Relaxed surfaces of NTi2Hf (P63/mmc)

Miller indices refer to the conventional cell with roughly a = 3.0 Å, c = 14.7 Å. A slab's termination, or an adsorbate's site, needn't be the most stable one. Unless it was free, the lattice is the bulk crystal's, which may come from another functional.

A (0001) slab (2 Hf, 2 N and 4 Ti atoms), relaxed in r2SCAN with the first 3 atoms held:
8
Lattice="3.0252 0 0 -1.5126 2.6199 0 0 0 27.3097" pbc="T T F"
Hf 0 1.747 12.378
Ti 1.513 0.873 14.932
N 0 0 16.094
Ti 0 1.747 7.531
N 0 0 8.63
Ti 1.513 0.873 9.801
Ti 0 1.747 17.275
Hf 1.513 0.873 19.77

A (10-12) slab (10 Hf, 10 N and 20 Ti atoms), relaxed in r2SCAN:
40
Lattice="3.0252 0 0 0 15.7607 0 0 0 27.303" pbc="T T F"
Ti 0 12.285 7.699
Hf 0 9.458 8.138
Ti 1.513 6.604 8.495
N 0 5.281 8.72
N 1.513 13.14 8.683
Hf 0 1.358 9.138
Ti 1.513 3.915 9.253
Ti 0 13.915 9.911
Ti 1.513 11.388 9.97
Hf 1.513 8.548 10.56
Ti 0 5.83 10.851
N 1.513 4.41 11.231
N 0 12.252 11.186
Hf 1.513 0.365 11.478
Ti 0 3.001 11.623
Ti 1.513 13.062 12.369
Ti 0 10.567 12.461
Hf 0 7.628 13.246
Ti 1.513 4.915 13.251
N 0 3.525 13.651
N 1.513 11.406 13.651
Ti 1.513 2.136 14.052
Hf 0 15.183 14.057
Ti 0 12.244 14.841
Ti 1.513 9.75 14.934
Ti 0 4.05 15.68
Hf 1.513 6.685 15.825
N 1.513 2.641 16.072
N 0 10.559 16.117
Ti 0 1.221 16.452
Hf 1.513 14.263 16.743
Ti 1.513 11.423 17.333
Ti 0 8.897 17.392
Ti 1.513 3.136 18.05
Hf 0 5.692 18.165
N 0 1.769 18.583
N 1.513 9.671 18.62
Ti 1.513 0.447 18.808
Hf 0 13.353 19.165
Ti 0 10.526 19.604

A (10-10) slab (8 Hf, 8 N and 16 Ti atoms), relaxed in r2SCAN:
32
Lattice="3.0252 0 0 0 14.8642 0 0 0 26.3528" pbc="T T F"
Hf 1.513 11.148 7.398
Ti 0 8.668 8.546
Ti 0 13.628 8.546
N 1.513 7.478 9.209
N 1.513 14.818 9.209
Hf 0 11.148 9.919
Ti 0 1.036 10.148
Ti 0 6.396 10.148
Hf 1.513 3.716 10.984
Ti 1.513 8.662 11.063
Ti 1.513 13.634 11.063
N 0 7.459 11.883
N 0 14.837 11.883
Ti 1.513 1.178 12.709
Ti 1.513 6.254 12.709
Hf 1.513 11.148 12.799
Hf 0 3.716 13.554
Ti 0 8.61 13.643
Ti 0 13.686 13.643
N 1.513 0.027 14.47
N 1.513 7.405 14.47
Ti 0 1.23 15.29
Ti 0 6.202 15.29
Hf 0 11.148 15.369
Ti 1.513 8.468 16.205
Ti 1.513 13.828 16.205
Hf 1.513 3.716 16.433
N 0 0.046 17.144
N 0 7.386 17.144
Ti 1.513 1.236 17.807
Ti 1.513 6.196 17.807
Hf 0 3.716 18.954

A (10-11) slab (8 Hf, 8 N and 16 Ti atoms), relaxed in r2SCAN with the first 13 atoms held:
32
Lattice="3.0252 0 0 1.5126 15.0933 0 0 0 26.1671" pbc="T T F"
N 3.025 13.729 11.142
Hf 1.513 9.918 11.357
Ti 3.025 7.25 11.773
Ti 1.513 14.721 12.203
N 1.513 5.955 12.432
Ti 3.025 12.282 12.66
Ti 3.025 4.66 13.09
Hf 1.513 1.992 13.507
N 1.513 13.274 13.722
Hf 3.025 9.463 13.937
Ti 1.513 6.796 14.354
Ti 3.025 14.267 14.784
N 3.025 5.5 15.012
Ti 3.025 13.122 7.735
N 1.513 14.176 8.53
Hf 3.025 10.409 8.764
Ti 1.513 7.711 9.378
Ti 3.025 15.088 9.639
N 3.025 6.409 9.78
Ti 1.513 12.659 10.116
Ti 1.513 5.196 10.536
Hf 3.025 2.408 10.981
Ti 1.513 11.873 15.263
Ti 1.513 4.145 15.602
Hf 3.025 1.482 16.307
N 3.025 12.828 16.368
Hf 1.513 8.854 16.459
Ti 3.025 6.288 16.869
Ti 1.513 13.88 17.231
N 1.513 5.021 17.615
Ti 3.025 3.741 18.067
Hf 1.513 1.08 18.784

A (10-13) slab (20 Hf, 20 N and 40 Ti atoms), relaxed in r2SCAN:
80
Lattice="6.0503 0 0 1.5126 16.8142 0 0 0 26.5802" pbc="T T F"
N 7.562 16.812 7.795
Hf 1.527 3.874 8.484
Hf 4.525 3.874 8.485
Ti 4.537 14.98 8.647
Ti 1.512 15.057 8.586
N 1.512 7.834 8.677
N 4.539 7.836 8.676
Ti 3.024 9.18 8.664
Ti 6.053 9.174 8.653
Hf 1.515 12.067 8.726
Hf 4.535 12.087 8.749
Ti 1.472 0.638 8.844
Ti 4.578 0.639 8.845
Ti 3.026 6.405 8.997
Ti 6.051 6.395 8.995
N 3.016 15.605 9.854
N 6.059 15.606 9.854
Hf 6.051 2.528 10.647
Hf 3.026 2.564 10.687
Ti 3.025 13.724 10.801
Ti 6.05 13.723 10.799
Ti 1.51 8.044 10.864
Ti 4.541 8.044 10.864
N 3.026 6.587 11.029
N 6.05 6.579 11.026
Hf 3.024 10.793 10.994
Hf 6.052 10.791 10.977
Ti 4.538 16.222 11.148
Ti 1.516 5.135 11.2
Ti 4.535 5.135 11.201
Ti 1.512 16.221 11.174
N 4.538 14.373 12.147
N 1.512 14.368 12.156
Hf 1.525 1.24 13.111
Hf 4.527 1.244 13.107
Ti 3.025 6.782 13.102
Ti 6.05 6.775 13.098
Ti 1.51 12.517 13.118
Ti 4.541 12.51 13.118
N 1.513 5.346 13.29
N 4.538 5.346 13.29
Ti 3.025 3.916 13.482
Ti 6.05 3.909 13.478
Hf 4.549 9.447 13.473
Hf 1.501 9.451 13.469
Ti 3.028 14.988 13.462
Ti 6.047 14.995 13.462
N 3.026 13.137 14.424
N 6.05 13.132 14.433
Ti 1.509 5.556 15.38
Ti 4.541 5.556 15.38
Ti 3.026 11.285 15.406
Ti 6.05 11.283 15.432
N 3.025 4.112 15.555
N 6.05 4.104 15.551
Hf 1.514 16.712 15.586
Hf 4.536 16.714 15.604
Ti 1.515 2.648 15.716
Ti 4.535 2.648 15.716
Ti 1.513 13.782 15.779
Ti 4.538 13.783 15.781
Hf 6.05 8.127 15.893
Hf 3.024 8.163 15.933
N 1.522 11.9 16.727
N 4.529 11.899 16.727
Ti 3.025 4.296 17.585
Ti 6.05 4.286 17.583
Ti 1.554 10.053 17.736
Ti 4.497 10.052 17.735
Hf 6.053 15.418 17.831
Ti 3.023 1.517 17.927
Ti 6.052 1.511 17.916
N 1.513 2.857 17.903
N 4.536 2.855 17.904
Ti 6.051 12.525 17.934
Hf 3.022 15.438 17.854
Ti 3.025 12.448 17.994
Hf 1.498 6.817 18.097
Hf 4.551 6.817 18.095
N 3.026 10.693 18.785

A (20-23) slab (18 Hf, 18 N and 36 Ti atoms), relaxed in r2SCAN with the first 26 atoms held:
72
Lattice="3.0252 0 0 1.5126 30.7498 0 0 0 27.6445" pbc="T T F"
Ti 1.513 12.131 11.53
N 1.513 20.886 12.038
Ti 1.513 29.641 12.546
Hf 1.513 9.215 12.566
Ti 3.025 19.54 12.585
N 3.025 13.031 12.671
Ti 3.025 6.522 12.757
Hf 1.513 16.847 12.777
Ti 3.025 27.172 12.796
N 1.513 5.176 13.304
Ti 1.513 13.931 13.812
Hf 3.025 24.255 13.832
Ti 3.025 3.83 13.852
N 1.513 28.071 13.938
Hf 1.513 1.137 14.043
Ti 1.513 21.563 14.023
Ti 3.025 11.462 14.063
N 3.025 20.216 14.571
Hf 3.025 8.546 15.099
Ti 1.513 18.87 15.118
Ti 3.025 28.971 15.079
N 1.513 12.362 15.204
Ti 1.513 5.853 15.29
Hf 3.025 16.177 15.31
Ti 1.513 26.502 15.329
N 3.025 4.507 15.837
Hf 1.513 10.58 7.377
Ti 3.025 7.88 7.882
Ti 3.025 28.489 7.938
N 1.513 6.571 8.234
Hf 3.025 25.7 8.595
N 1.513 29.422 8.849
Ti 3.025 5.242 8.872
Hf 1.513 2.67 8.984
Ti 3.025 12.73 9.122
Ti 1.513 22.865 9.158
N 3.025 21.558 9.48
Hf 3.025 9.978 9.822
Ti 3.025 30.287 10.017
N 1.513 13.701 10.076
Ti 1.513 20.241 10.123
Ti 1.513 7.274 10.31
Hf 3.025 17.659 10.316
Ti 1.513 27.775 10.268
N 3.025 5.878 10.799
Hf 1.513 24.976 11.068
Ti 1.513 4.495 11.319
Ti 3.025 14.559 11.256
Hf 3.025 1.858 11.4
N 3.025 28.737 11.416
Ti 3.025 22.276 11.56
Ti 1.513 3.106 16.309
Ti 3.025 13.327 16.304
Hf 1.513 23.616 16.312
N 3.025 27.42 16.449
Ti 3.025 20.811 16.526
Ti 1.513 10.835 16.604
Hf 3.025 0.409 16.807
N 1.513 19.534 17.175
Ti 3.025 18.206 17.463
Hf 1.513 7.724 17.556
Ti 1.513 28.384 17.624
Ti 3.025 5.147 17.755
N 3.025 11.721 17.76
Hf 1.513 15.455 17.842
Ti 3.025 25.911 17.823
N 1.513 3.826 18.39
Ti 1.513 12.686 18.645
Ti 3.025 2.519 18.718
N 1.513 26.686 19.029
Hf 3.025 30.452 19.297
Ti 3.025 27.633 19.937

A (20-21) slab (16 Hf, 16 N and 32 Ti atoms), relaxed in r2SCAN with the first 28 atoms held:
64
Lattice="3.0252 0 0 1.5126 29.8436 0 0 0 27.1721" pbc="T T F"
Hf 3.025 25.605 11.415
N 3.025 6.943 11.523
Hf 1.513 18.125 11.632
Ti 1.513 0.62 11.843
Ti 1.513 22.984 12.06
N 3.025 14.347 12.176
Ti 1.513 5.71 12.291
Ti 1.513 28.073 12.509
Hf 1.513 10.568 12.72
N 3.025 21.75 12.828
Hf 3.025 3.088 12.937
Ti 1.513 15.427 13.148
Ti 3.025 7.947 13.365
N 3.025 29.154 13.481
Ti 1.513 20.517 13.596
Ti 3.025 13.036 13.814
Hf 1.513 25.375 14.024
N 1.513 6.713 14.133
Hf 3.025 17.895 14.242
Ti 3.025 0.39 14.453
Ti 3.025 22.754 14.67
N 1.513 14.117 14.786
Ti 3.025 5.48 14.901
Ti 3.025 27.843 15.119
Hf 3.025 10.338 15.329
N 1.513 21.52 15.438
Hf 1.513 2.858 15.547
Ti 3.025 15.197 15.757
Hf 1.513 10.996 7.375
Ti 3.025 8.407 8.315
Ti 3.025 13.397 8.747
N 1.513 7.178 8.886
Hf 1.513 25.859 8.863
N 1.513 14.531 9.509
Ti 3.025 23.265 9.616
Ti 3.025 5.984 9.745
Hf 3.025 10.792 9.882
N 1.513 22.001 10.138
Ti 3.025 28.256 10.077
Hf 1.513 3.476 10.373
Ti 3.025 15.532 10.541
Ti 1.513 8.233 10.812
N 1.513 29.387 10.828
Ti 3.025 20.842 10.993
Ti 1.513 13.197 11.254
Ti 1.513 7.635 15.959
Ti 3.025 20.222 16.144
N 1.513 28.932 16.063
Ti 1.513 12.887 16.418
Hf 3.025 25.161 16.586
N 3.025 6.484 16.816
Ti 1.513 0.237 17.015
Hf 1.513 17.61 17.075
Ti 1.513 5.226 17.33
Ti 1.513 22.392 17.253
N 3.025 13.868 17.475
Ti 1.513 27.697 17.683
N 3.025 21.236 18.095
Hf 3.025 2.592 18.176
Ti 1.513 14.997 18.24
Ti 1.513 19.986 18.646
N 3.025 28.698 18.719
Ti 1.513 29.812 19.42
Hf 3.025 17.398 19.581
